Relaxed structures: Al0.3125Ga0.6875As0.6875Sb0.3125/In0.75Ga0.25As on InP(001)

Each layer is strained to the substrate's lattice, and an alloy is one quasirandom cell.

A superlattice of the two layers (Al8As42Ga21In19Sb6), relaxed in r2SCAN:
96
Lattice="8.3226 0 0 0 8.3226 0 0 0 35.4004" pbc="T T T"
Al 8.318 0.016 0.752
Ga 0.004 4.133 0.767
Ga 4.161 4.164 0.822
Al 4.168 8.317 0.828
As 2.051 0.015 2.135
As 6.274 0.007 2.174
As 2.055 4.148 2.156
As 6.272 4.152 2.155
Ga 2.06 2.079 3.535
Al 1.98 6.248 3.468
Ga 6.342 6.221 3.522
Ga 6.264 2.1 3.565
As 4.142 2.105 4.896
As 0.021 2.094 4.957
As 0.027 6.222 4.959
Sb 4.149 6.223 4.952
Ga 4.161 0.126 6.326
Ga 0.009 8.321 6.306
Ga 4.072 4.041 6.419
Ga 0.088 4.153 6.386
Sb 2.091 0.03 7.883
Sb 6.237 0.034 7.88
As 2.085 4.114 7.885
Sb 6.237 4.125 7.886
Ga 2.17 6.143 9.307
Al 2.075 2.176 9.43
Al 6.116 6.239 9.421
Ga 6.258 2.084 9.498
As 0.023 2.09 10.834
As 4.149 2.099 10.83
Sb 0.021 6.237 10.83
As 4.119 6.231 10.844
Al 4.136 0.018 12.211
Ga 4.159 4.153 12.233
Al 0.025 0.123 12.301
Ga 0.001 4.057 12.279
As 2.104 0.05 13.646
As 6.222 0.04 13.598
As 2.079 4.134 13.62
As 6.243 4.136 13.61
Al 1.994 6.24 14.93
Ga 6.31 6.242 14.93
Ga 6.205 2.098 15.038
Ga 2.117 2.111 15.058
As 8.319 6.248 16.342
As 8.32 2.084 16.356
Sb 4.16 6.162 16.42
As 4.165 2.171 16.47
In 0.001 4.163 17.949
In 0.004 0.005 17.951
In 4.162 0.076 18.02
Ga 4.166 4.092 18.005
As 6.149 4.144 19.446
As 6.254 0.008 19.544
As 2.179 4.155 19.455
As 2.075 8.319 19.557
In 2.126 2.101 21.083
In 6.204 2.102 21.083
In 2.15 6.214 21.105
In 6.185 6.215 21.063
As 0.002 2.093 22.572
As 8.307 6.229 22.575
As 4.167 2.081 22.739
As 4.194 6.239 22.779
Ga 4.181 0.02 24.136
In 8.297 0.009 24.134
Ga 4.183 4.14 24.131
In 8.298 4.152 24.137
As 2.181 4.162 25.535
As 6.139 4.069 25.629
As 2.188 8.32 25.559
As 6.128 0.093 25.652
In 2.135 2.095 27.117
Ga 6.175 2.098 27.113
In 2.151 6.225 27.12
In 6.182 6.228 27.122
As 8.219 2.081 28.499
As 0.006 6.245 28.598
As 4.255 2.17 28.675
As 4.166 6.146 28.773
In 8.301 0.029 30.133
In 8.307 4.136 30.131
In 4.181 0.019 30.188
Ga 4.185 4.138 30.178
As 2.173 4.135 31.608
As 6.157 4.16 31.645
As 2.067 0.014 31.705
As 6.255 8.319 31.748
In 2.095 6.212 33.23
In 2.112 2.101 33.259
In 6.215 2.107 33.262
In 6.232 6.21 33.274
As 0 2.089 34.802
As 0.011 6.222 34.834
As 4.166 2.078 34.887
As 4.154 6.241 34.868
